Relaxed point defects in Ba5In2I2 (Cmce)

Each is one defect in a periodic cell, named by the atoms that it adds and removes. Nearby atoms may have rearranged, and its site needn't be the most stable one. Unless it was free, the lattice is the bulk crystal's, which may come from another functional.

One I vacancy (Ba40I15In16), relaxed in r2SCAN+rVV10:
71
Lattice="0 -9.4118 9.41 0 9.4118 9.41 -17.7204 0 18.8201" pbc="T T T"
In -0.013 -1.161 3.569
In -0.006 1.144 5.854
Ba -2.274 -1.584 6.239
Ba -2.271 3.13 7.874
In -0.001 5.848 8.256
I -3.627 0 9.41
In -0.001 -5.848 10.564
In -8.828 -1.153 10.556
Ba -2.271 -3.13 10.946
Ba -6.585 1.582 10.948
Ba -2.25 6.309 10.934
Ba -2.251 -7.847 12.558
Ba -6.603 -3.142 12.588
Ba -2.274 1.584 12.581
In -0.006 -1.144 12.966
I -12.48 -0.02 14.009
I -3.624 -4.706 14.115
Ba -8.868 -0.012 14.133
I -5.233 -0.004 14.121
I -3.628 4.706 14.115
In -8.876 -3.535 15.28
In -0.013 1.161 15.251
Ba -6.603 -6.27 15.642
Ba -6.604 3.129 15.644
Ba -2.251 -1.565 15.672
Ba -11.162 3.099 15.66
Ba -6.598 -1.566 17.293
Ba -11.25 -1.52 17.344
Ba -2.25 3.103 17.296
Ba -6.585 7.829 17.282
In -8.828 -8.259 17.674
In -8.873 1.138 17.677
I -12.481 -4.788 18.819
Ba -8.869 -4.681 18.82
I -5.231 -4.692 18.827
Ba -17.514 0 18.82
I -3.599 0 18.82
Ba -8.869 4.681 18.82
I -5.231 4.692 18.813
I -12.481 4.788 18.822
In -8.873 -1.138 19.964
Ba -11.102 -7.847 20.348
Ba -15.409 -3.105 20.325
Ba -11.25 1.52 20.296
Ba -6.598 1.566 20.347
Ba -11.162 -3.099 21.98
Ba -6.604 -3.129 21.996
Ba -15.423 1.537 21.989
Ba -11.109 6.277 21.983
In -8.88 -5.846 22.384
In -8.876 3.535 22.36
Ba -17.702 -4.706 23.525
I -14.087 -4.706 23.525
Ba -8.868 0.012 23.508
I -5.233 0.004 23.519
Ba -17.703 4.706 23.525
I -14.076 4.706 23.525
I -12.48 0.02 23.631
In -8.88 -3.565 24.666
Ba -15.463 -1.584 25.069
Ba -11.109 3.135 25.067
Ba -15.423 7.875 25.061
Ba -15.409 -6.307 26.726
Ba -11.102 -1.565 26.702
Ba -15.458 3.121 26.688
In -17.715 -3.561 27.092
Ba -17.719 0 28.23
I -14.086 0 28.23
In -17.715 3.561 29.369
Ba -15.458 -3.121 29.773
Ba -15.463 1.584 31.391
